Relaxed structures: amorphous Si50Al40Ge10 oxide

A learned potential made each cell by melting and quenching, and DFT then relaxed it at 0 K.

A cell of the glass, with its volume free (Al14Ge4O65Si18), relaxed in r2SCAN+rVV10:
101
Lattice="11.1217 0 0 0 11.1217 0 0 0 11.1217" pbc="T T T"
O 4.893 9.658 0.12
O 3.007 1.934 0.474
O 2.498 4.784 0.456
Al 3.781 3.668 0.55
O 7.864 1.247 0.739
O 0.5 2.36 0.713
O 5.641 4.215 0.797
O 8.949 8.62 0.763
O 4.29 7.208 0.866
O 2.165 8.909 0.892
Si 1.596 1.208 1.024
O 0.437 6.352 1.029
Si 7.524 8.068 1.166
Si 5.362 10.03 1.641
Al 3.108 7.935 1.922
O 5.669 0.432 1.971
O 6.666 9.161 1.996
O 7.616 6.791 2.117
Si 7.201 1.134 2.186
O 1.664 0.581 2.447
Si 5.745 3.866 2.45
O 4.084 3.654 2.527
Si 0.674 6.333 2.633
O 4.132 9.379 2.614
O 6.736 2.662 2.664
O 2.162 6.846 2.861
O 6.038 5.157 3.326
O 8.008 0.45 3.373
O 0.226 4.874 3.383
Si 7.305 6.135 3.541
O 10.565 7.08 3.509
O 8.583 5.158 3.806
Al 2.115 0.896 4.096
Si 10.088 5.623 4.135
O 2.276 2.611 4.242
Si 3.474 3.636 4.179
Si 4.007 9.732 4.276
O 3.675 0.146 4.448
O 2.743 8.711 4.565
O 3.118 5.059 4.839
O 7.014 7.093 4.774
O 4.826 3.082 4.871
O 5.349 9.177 4.874
Al 8.045 0.044 5.107
O 1.019 0.163 5.205
O 7.867 9.464 5.477
Si 6.634 8.483 5.618
O 6.683 0.878 5.767
O 9.998 5.535 5.795
O 9.44 0.607 6.018
Al 5.627 2.1 5.964
Ge 2.055 8.435 6.119
Ge 11.063 0.73 6.414
O 0.462 7.836 6.403
Al 3.128 5.385 6.536
O 0.27 2.499 6.698
Al 0.018 6.268 7.013
O 6.076 8.016 7.044
O 2.759 9.801 6.953
Al 8.776 5.014 7.112
O 1.335 5.087 7.137
O 2.877 7.174 7.142
O 8.28 3.393 7.268
O 4.732 5.426 7.253
O 3.181 3.52 7.376
O 5.792 2.773 7.61
Ge 1.445 3.348 7.588
O 7.564 6.025 7.934
O 0.614 11.095 7.917
Al 5.835 6.616 8.023
O 10.002 5.762 8.232
Si 2.131 10.618 8.186
Si 7.349 2.536 8.283
Al 4.712 4.018 8.399
O 3.137 0.638 8.671
O 7.708 1.069 8.727
Al 2.844 7.643 8.902
O 1.356 2.675 9.308
Al 8.733 6.504 9.251
O 4.554 7.728 9.322
O 9.003 8.171 9.31
O 2.176 9.339 9.335
O 5.563 5.353 9.452
Al 2.975 1.91 9.79
O 7.128 3.201 9.775
O 1.806 6.583 9.768
O 9.802 2.36 9.928
O 4.101 3.242 9.881
Al 8.594 1.088 10.272
O 9.359 10.688 10.262
Si 0.021 2.99 10.416
O 0.135 4.593 10.367
Ge 6.773 4.699 10.538
Si 9.548 9.151 10.452
O 0.013 8.863 10.579
O 8.23 5.592 10.681
Si 1.383 9.578 10.849
O 6.641 7.72 10.931
Si 5.053 8.05 10.854
O 1.395 0.082 10.955
Si 1.272 5.613 10.96

A cell of the glass, with its volume free (Al14Ge3O63Si18), relaxed in r2SCAN+rVV10:
98
Lattice="10.8593 0 0 0 10.8593 0 0 0 10.8593" pbc="T T T"
O 4.45 1.882 0.023
Si 2.866 8.608 0.002
O 2.827 10.294 0.112
O 6.828 7.202 0.297
Al 6.829 9.022 0.276
O 10.084 0.239 0.466
O 0.573 4.457 0.497
O 4.387 8.322 0.485
O 8.596 8.83 0.674
Si 1.372 3.108 0.797
O 2.894 3.62 1.039
Al 5.884 5.857 0.976
O 9.993 6.551 0.998
O 1.853 7.863 0.951
Al 8.296 6.953 1.303
Si 4.15 2.67 1.42
Si 9.525 9.941 1.445
O 7.409 5.05 1.486
Al 0.446 7.583 1.881
O 5.37 3.498 2.054
O 6.298 9.131 2.098
O 0.938 2.371 2.19
Al 4.764 8.301 2.166
O 10.672 9.147 2.205
O 3.506 1.546 2.467
O 5.085 6.528 2.462
O 8.445 10.554 2.493
Si 6.902 3.901 2.598
O 7.692 2.523 2.729
O 8.244 7.345 2.992
Si 2.094 1.857 3.217
O 0.663 6.488 3.175
Al 8.043 1.049 3.534
Al 7.467 9.042 3.504
O 3.889 8.391 3.689
O 6.818 4.797 3.917
O 1.428 0.626 4.071
O 2.397 3.117 4.195
Ge 4.863 7.089 4.322
O 6.763 0.064 4.374
Al 7.665 6.27 4.358
O 9.357 1.277 4.64
Si 0.051 6.264 4.603
O 6.495 7.768 4.566
O 8.768 9.28 4.715
O 9.395 5.635 4.794
Ge 0.074 1.003 5.126
O 0.914 5.08 5.324
O 10.843 7.737 5.359
Si 1.602 3.629 5.484
O 4.59 6.165 5.74
Si 6.237 0.516 5.843
Si 9.806 8.903 5.799
O 0.538 2.465 5.97
O 4.638 0.234 6.051
O 6.624 2.041 6.111
O 7.403 5.847 6.155
O 10.819 10.31 6.247
Al 8.954 5.233 6.524
O 2.657 3.809 6.684
O 3.873 8.706 6.939
Al 5.901 6.173 6.997
O 6.895 10.412 7.09
O 9.012 8.711 7.213
Si 3.853 10.28 7.202
O 2.288 10.719 7.307
O 8.662 3.721 7.392
O 10.117 6.158 7.402
O 6.495 7.743 7.549
Al 6.999 2.952 7.563
O 0.746 8.423 7.75
Si 7.482 8.933 7.709
Si 0.889 10.027 7.694
O 1.967 6.168 7.752
O 5.901 4.37 7.938
Si 2.098 4.456 8.043
Al 3.345 7.425 7.963
Si 0.458 6.865 8.145
O 0.643 3.988 8.442
O 4.603 6.305 8.361
O 4.599 10.806 8.646
O 6.852 1.831 8.845
Al 9.807 3.56 8.762
Al 6.544 0.184 8.98
O 0.333 10.704 9.008
O 3.288 4.187 9.085
Si 4.781 4.837 9.079
O 9.715 1.946 9.317
O 2.751 8.266 9.324
O 7.435 9.482 9.255
O 0.376 6.621 9.721
O 9.287 4.792 9.898
Si 10.745 1.009 10.073
Ge 4.278 0.222 10.459
O 1.167 1.934 10.538
O 5.213 4.924 10.581
Si 10.463 5.534 10.66
O 5.952 10.59 10.723

A cell of the glass, with its volume free (Al14Ge4O63Si17), relaxed in r2SCAN+rVV10:
98
Lattice="10.882 0 0 0 10.882 0 0 0 10.882" pbc="T T T"
O 8.592 3.692 0.021
Ge 10.332 3.655 0.042
O 5.802 1.113 0.189
O 8.618 0.452 0.272
O 2.239 8.112 0.255
Si 5.751 6.394 0.415
O 0.268 10.426 0.721
Si 4.855 10.88 0.958
Al 7.253 0.737 1.17
Ge 3.304 4.765 1.18
O 4.994 5.169 1.191
O 6.138 7.482 1.544
Al 9.444 7.656 1.484
O 0.094 4.189 1.582
O 0.341 7.867 1.628
O 6.234 10.13 1.646
Si 1.953 7.558 1.834
O 2.388 6.021 1.996
O 3.208 3.291 2.089
O 9.191 6.082 2.108
O 4.149 0.746 2.177
O 8.352 8.765 2.233
Si 6.768 8.69 2.353
Al 0.403 0.122 2.501
O 6.937 1.711 2.499
O 9.808 1.041 2.579
O 1.707 1.179 2.653
Si 9.937 4.817 2.708
Si 3.123 1.853 2.813
O 8.915 3.566 2.971
O 2.54 8.42 3.045
Si 9.465 2.19 3.626
O 6.167 8.661 3.84
Si 6.651 2.171 3.961
O 6.029 3.613 4.036
O 0.565 9.915 3.972
O 10.677 5.027 4.145
O 3.593 2.049 4.398
O 8.894 10.381 4.543
O 10.744 2.426 4.566
Al 2.141 9.131 4.592
O 8.167 1.946 4.687
O 6.282 6.108 4.748
O 6.015 0.976 4.969
Si 6.025 7.664 5.133
Si 10.243 9.772 5.134
Si 0.117 3.881 5.288
Si 5.959 4.632 5.322
O 10.013 8.179 5.318
O 3.339 10.236 5.26
Al 7.722 0.34 5.444
O 1.653 3.977 5.649
Al 4.317 0.733 5.708
Al 3.214 3.315 5.699
O 4.613 7.809 5.816
O 4.499 4.433 5.932
O 7.162 8.225 6.151
O 2.02 8.38 6.234
O 7.149 4.085 6.298
O 8.82 6.031 6.278
O 9.917 3.83 6.528
Ge 8.792 7.717 6.492
O 10.814 10.445 6.464
Al 3.824 9.058 6.689
O 3.49 1.921 6.845
Si 8.548 4.616 6.949
O 7.898 10.724 7.034
O 5.016 10.405 7.054
Al 1.843 7.753 7.886
O 9.27 8.197 8.047
Al 0.455 10.418 8.093
Ge 6.504 10.684 8.067
Si 2.693 1.94 8.342
O 1.974 3.405 8.299
O 1.791 6.108 8.348
O 1.679 0.706 8.371
O 6.318 1.47 8.392
O 3.407 8.523 8.363
O 8.309 4.679 8.536
O 0.896 8.872 8.953
Si 1.686 4.742 9.177
O 7.035 9.597 9.34
O 9.974 10.649 9.251
Al 8.744 9.17 9.351
O 3.746 1.925 9.537
Al 5.439 2.184 9.666
O 0.141 4.678 9.716
O 6.141 3.719 9.875
Si 7.525 4.493 9.944
Al 3.724 8.434 10.089
O 4.748 7.091 10.281
O 2.696 4.656 10.45
O 10.814 1.989 10.628
O 7.16 5.942 10.607
Si 10.127 0.545 10.7
O 9.603 8.331 10.696
Al 0.514 8.735 10.749
O 4.099 9.933 10.863

A cell of the glass, with its volume free (Al14Ge3O63Si18), relaxed in r2SCAN+rVV10:
98
Lattice="11.0395 0 0 0 11.0395 0 0 0 11.0395" pbc="T T T"
O 2.34 2.921 0.15
Al 3.985 6.918 0.085
Si 10.164 5.839 0.727
O 2.427 10.979 0.691
Ge 3.805 3.85 0.751
O 3.329 5.468 0.899
O 10.877 7.21 1.145
O 0.03 4.484 1.211
O 7.903 0.892 1.335
Si 0.962 10.656 1.281
O 4.624 7.832 1.446
O 6.648 9.448 1.613
O 6.532 4.29 1.737
O 9.265 9.421 1.651
O 9.012 5.465 1.819
O 0.409 0.993 1.909
Ge 8.042 10.504 2.234
O 4.182 3.09 2.313
Ge 10.513 8.434 2.335
Si 5.822 8.203 2.392
O 0.899 9.434 2.371
Al 9.9 4.032 2.731
Al 7.501 5.489 2.769
O 6.888 7.083 2.773
Si 5.589 3.55 2.955
O 9.507 2.283 3.121
Al 0.144 1.714 3.485
O 6.456 2.441 3.671
O 0.386 3.659 3.743
O 8.42 4.402 3.847
O 5.444 4.925 3.839
O 9.773 7.857 3.789
O 5.377 8.91 3.874
O 7.975 10.589 3.924
Al 8.104 2.642 4.191
O 2.718 9.481 4.605
O 0.917 0.84 4.733
O 0.183 6.072 4.841
O 3.929 6.962 4.831
Si 4.005 8.587 4.903
Al 6.753 9.89 4.911
Si 0.541 4.523 5.145
Si 5.01 5.766 5.176
Si 10.151 7.228 5.242
O 5.65 0.128 5.278
Al 1.847 10.702 5.568
O 2.017 4.401 5.722
O 6.359 6.442 5.656
O 8.547 2.207 5.786
O 8.869 6.645 6.024
O 10.743 8.41 6.142
O 7.362 8.813 6.1
O 10.477 4.021 6.176
O 4.475 4.721 6.265
O 4.505 9.129 6.37
Si 7.44 7.266 6.52
Si 4.751 10.755 6.51
O 3.286 0.531 6.57
Si 9.504 2.914 6.837
Si 3.029 4.563 6.989
O 1.304 10.081 7.119
O 10.608 1.822 7.449
Si 0.321 8.898 7.559
O 5.544 0.068 7.837
O 2.953 3.195 7.831
O 2.783 5.914 7.823
Al 2.908 1.512 8.01
O 8.754 3.58 8.07
O 7.16 6.956 8.078
O 0.886 7.601 8.31
O 10.205 9.513 8.568
Si 10.962 1.827 8.995
Si 1.98 6.657 9.057
O 1.465 1.255 9.174
Si 5.452 0.309 9.42
O 3.905 1.004 9.473
Al 8.971 4.2 9.649
Si 6.739 6.545 9.597
O 9.831 0.893 9.767
O 10.839 3.212 9.798
O 6.608 1.314 9.854
O 7.299 5.022 9.899
O 1.376 5.422 9.883
O 5.201 6.439 9.976
Si 9.919 10.244 9.951
O 2.804 7.592 10.058
O 5.529 9.958 10.197
O 9.767 5.634 10.259
O 8.343 10.234 10.371
Al 2.587 1.221 10.646
O 7.432 7.612 10.592
Al 8.137 1.217 10.678
O 5.049 3.345 10.72
O 8.293 3.002 10.84
Al 0.984 4.068 10.794
Al 6.947 9.223 10.838
Al 6.692 3.787 11.016
O 0.081 10.127 11.005

A cell of the glass, with its volume free (Al14Ge4O63Si17), relaxed in r2SCAN+rVV10:
98
Lattice="10.9087 0 0 0 10.9087 0 0 0 10.9087" pbc="T T T"
O 9.46 10.617 0.107
O 8.601 6.513 0.218
O 6.858 0.21 0.294
Si 4.356 3.981 0.335
Al 3.624 8.055 0.261
O 8.265 2.159 0.467
O 0.556 2.826 0.492
O 5.027 5.439 0.564
O 2.759 9.572 0.832
O 5.407 2.878 0.877
Si 8.422 0.528 0.957
O 2.912 3.943 1.035
O 7.221 8.551 1.036
Si 8.002 7.238 1.513
Si 1.522 3.45 1.669
O 4.477 7.58 1.754
Si 5.279 6.122 2
O 0.706 0.013 2.187
O 6.843 6.321 2.265
Al 1.732 9.571 2.334
O 0.733 4.635 2.45
O 8.456 0.376 2.52
O 0.859 8.114 2.48
O 5.469 10.202 2.547
O 9.181 7.374 2.599
O 1.887 2.278 2.72
Al 4.56 8.815 3
Si 0.709 1.25 3.206
O 4.487 5.407 3.175
O 10.267 2.085 3.322
Si 10.539 7.717 3.409
O 3.026 9.465 3.607
Al 8.75 1.506 3.913
O 6.852 1.455 3.968
Ge 6.31 10.701 3.955
Ge 0.797 4.925 4.187
O 0.119 6.513 4.395
O 5.104 8.059 4.447
O 10.111 8.941 4.408
O 7.481 9.485 4.402
O 1.143 0.636 4.625
Si 4.049 4.805 4.63
O 2.45 4.58 4.651
O 8.235 3.24 4.758
O 4.987 3.516 4.83
Al 6.523 2.815 5.042
Si 8.899 9.671 5.145
O 9.156 0.363 5.338
O 10.745 4.003 5.307
Al 3.517 9.71 5.328
O 5.106 10.722 5.276
O 4.375 5.895 5.78
Si 9.231 3.978 5.891
Si 5.037 7.357 5.911
Si 1.455 0.171 6.107
O 1.59 9.431 6.128
O 3.078 0.337 6.231
O 8.6 5.417 6.219
O 6.397 1.97 6.569
O 3.863 8.376 6.566
O 8.673 8.759 6.579
Al 4.666 0.977 6.707
O 6.416 7.256 6.696
Al 8.089 6.892 6.95
O 9.205 2.892 7.104
O 0.579 0.936 7.16
Al 9.867 1.327 7.495
O 3.937 2.338 7.515
Al 2.305 8.574 7.521
O 8.301 0.409 7.834
Si 6.853 1.191 7.925
O 5.599 0.223 8.065
O 1.438 7.289 8.203
Ge 8.662 9.434 8.268
O 8.868 7.04 8.525
O 10.279 9.92 8.528
O 2.653 9.749 8.743
Si 3.448 2.486 8.993
O 1.844 2.674 9.12
O 7.077 2.229 9.204
O 7.272 9.136 9.167
O 10.175 1.934 9.297
O 8.769 4.542 9.516
O 4.191 3.76 9.656
Al 8.743 2.891 9.777
Si 9.309 6.032 9.764
Si 1.137 7.145 9.791
O 0.017 5.965 9.949
Si 0.749 1.967 10.044
O 3.864 1.203 10.051
Al 10.855 10.02 10.196
Ge 3.161 10.501 10.185
O 1.211 0.404 10.296
O 4.724 9.251 10.401
O 2.576 6.888 10.527
O 0.496 8.451 10.503
Al 6.474 9.442 10.671
Al 6.462 1.904 10.895

A cell of the glass, with its volume free (Al14Ge3O63Si18), relaxed in r2SCAN+rVV10:
98
Lattice="10.6409 0 0 0 10.6409 0 0 0 10.6409" pbc="T T T"
O 2.91 10.344 0.072
Si 1.641 3.603 0.231
O 9.634 1.222 0.594
O 4.848 6.922 0.554
Al 1.403 9.168 0.572
O 5.04 1.951 0.723
O 7.375 3.458 0.672
Ge 8.559 4.954 0.697
O 5.796 9.323 0.777
Al 3.554 1.171 0.987
O 10.274 8.999 1.109
Al 8.813 2.403 1.485
O 8.186 6.428 1.468
O 9.658 3.941 1.557
O 1.575 3.551 1.836
O 8.127 9.622 2.038
O 1.969 8.908 2.154
Si 6.558 9.392 2.198
Ge 4.955 6.847 2.296
O 2.959 1.467 2.574
Si 9.571 9.106 2.61
O 7.981 1.679 2.792
O 4.786 5.192 2.801
O 6.443 7.798 2.793
O 5.878 10.639 2.959
Si 2.001 2.62 3.132
O 5.608 2.712 3.122
O 1.713 6.416 3.102
Al 7.89 6.598 3.261
O 3.962 7.8 3.303
Si 2.333 7.88 3.284
Si 6.556 1.418 3.436
O 7.291 4.929 3.364
Si 5.889 4.235 3.524
O 10.373 10.101 3.539
O 9.249 7.789 3.554
O 0.727 2.087 3.918
O 2.644 3.805 4.189
Al 1.58 5.299 4.406
Al 0.001 0.732 4.652
O 10.556 5.081 4.849
O 2.032 8.414 4.792
O 6.708 1.362 5.043
O 7.549 6.9 5.114
O 7.907 9.662 5.074
O 5.53 4.084 5.197
Al 8.763 8.201 5.443
O 9.319 1.189 5.642
Si 7.886 0.471 5.745
O 3.25 1.749 5.746
Al 3.709 3.385 5.664
O 8.216 4.173 5.783
O 2.505 5.827 5.813
O 1.147 10.564 5.948
Si 1.175 8.919 6.042
Si 9.714 4.712 6.139
O 10.346 8.365 6.169
O 4.841 7.555 6.297
Si 6.739 4.129 6.392
Al 6.5 7.105 6.523
Ge 3.294 7.005 6.742
Al 2.254 0.993 6.857
O 10.597 3.724 7.082
O 9.4 5.956 7.152
O 7.463 0.447 7.318
O 3.872 3.894 7.276
O 6.228 5.451 7.292
O 7.663 8.182 7.312
O 2.237 8.387 7.301
O 6.689 2.926 7.42
O 1.077 1.698 8.1
O 2.895 0.108 8.232
Si 7.537 1.767 8.218
Si 10.546 2.806 8.395
Al 4.772 4.806 8.358
O 9.064 2.214 8.537
O 3.495 6.22 8.468
O 0.827 6.045 8.745
Si 9.852 6.192 8.688
Si 8.093 8.428 8.876
O 9.534 7.704 9.099
O 4.69 8.623 9.107
Al 3.104 9.22 9.059
Al 1.832 0.818 9.515
Si 2.191 6.3 9.542
O 8.327 9.867 9.518
O 6.724 1.674 9.582
O 8.993 5.186 9.631
O 6.96 7.588 9.713
O 0.42 3.478 9.795
O 5.372 4.108 9.786
O 0.64 10.201 9.872
O 2.176 7.879 10.063
Si 5.578 8.133 10.332
O 2.455 2.191 10.5
Si 6.041 2.831 10.499
O 2.383 5.048 10.548
Al 9.624 10.308 10.571
